Relaxed crystal structures

PbIn2Se4 (Cccm), relaxed in r2SCAN+rVV10:
{"group": "Cccm", "cell": {"a": 6.775, "b": 10.776, "c": 10.904}, "sites": [["Pb", "4a", 0, 0, 0.25], ["In", "8l", 0.0033, 0.2729, 0], ["Se", "8k", 0.25, 0.25, 0.1826], ["Se", "8l", 0.2208, 0.9312, 0]]}

Sr2PbSe3 (I4/mmm), relaxed in r2SCAN+rVV10:
{"group": "I4/mmm", "cell": {"a": 4.387, "c": 18.668}, "sites": [["Pb", "2a", 0, 0, 0], ["Sr", "4e", 0, 0, 0.3348], ["Se", "2b", 0, 0, 0.5], ["Se", "4e", 0, 0, 0.1665]]}

Sr2PbSe3 (P4/mmm), relaxed in r2SCAN+rVV10:
{"group": "P4/mmm", "cell": {"a": 6.213, "c": 18.626}, "sites": [["Pb", "1a", 0, 0, 0], ["Pb", "1c", 0.5, 0.5, 0], ["Pb", "2g", 0, 0, 0.3331], ["Sr", "2h", 0.5, 0.5, 0.3333], ["Sr", "4i", 0, 0.5, 0.1659], ["Sr", "2e", 0, 0.5, 0.5], ["Se", "2f", 0, 0.5, 0], ["Se", "4i", 0, 0.5, 0.3331], ["Se", "2g", 0, 0, 0.1664], ["Se", "2h", 0.5, 0.5, 0.1663], ["Se", "1b", 0, 0, 0.5], ["Se", "1d", 0.5, 0.5, 0.5]]}

Sr2PbSe3 (P-3m1), relaxed in r2SCAN+rVV10:
{"group": "P-3m1", "cell": {"a": 4.394, "c": 10.778}, "sites": [["Sr", "2d", "1/3", "2/3", 0.3322], ["Pb", "1a", 0, 0, 0], ["Se", "1b", 0, 0, 0.5], ["Se", "2d", "1/3", "2/3", 0.8337]]}
